Relaxed crystal structures

BaGe7N10 (Pc), relaxed in r2SCAN+rVV10:
{"group": "Pc", "cell": {"a": 7.232, "b": 7.042, "c": 10.139, "beta": 106.16}, "sites": [["Ba", "2a", -0.003, 0.082, -0.0019], ["Ge", "2a", 0.1076, 0.3749, 0.3584], ["Ge", "2a", 0.2899, 0.3613, 0.6743], ["Ge", "2a", 0.4156, 0.0314, 0.3417], ["Ge", "2a", 0.4729, 0.3697, 0.9806], ["Ge", "2a", 0.6103, 0.0296, 0.6534], ["Ge", "2a", 0.6627, 0.3804, 0.2845], ["Ge", "2a", 0.849, 0.392, 0.5954], ["N", "2a", 0.0693, 0.3898, 0.5345], ["N", "2a", 0.1931, 0.1439, 0.3325], ["N", "2a", 0.2483, 0.408, 0.844], ["N", "2a", 0.3861, 0.1234, 0.6876], ["N", "2a", 0.4583, 0.4615, 0.1452], ["N", "2a", 0.522, 0.1159, 0.9958], ["N", "2a", 0.645, 0.1262, 0.3093], ["N", "2a", 0.6748, 0.4977, 0.9445], ["N", "2a", 0.8237, 0.1583, 0.659], ["N", "2a", 0.8782, 0.4137, 0.2248]]}
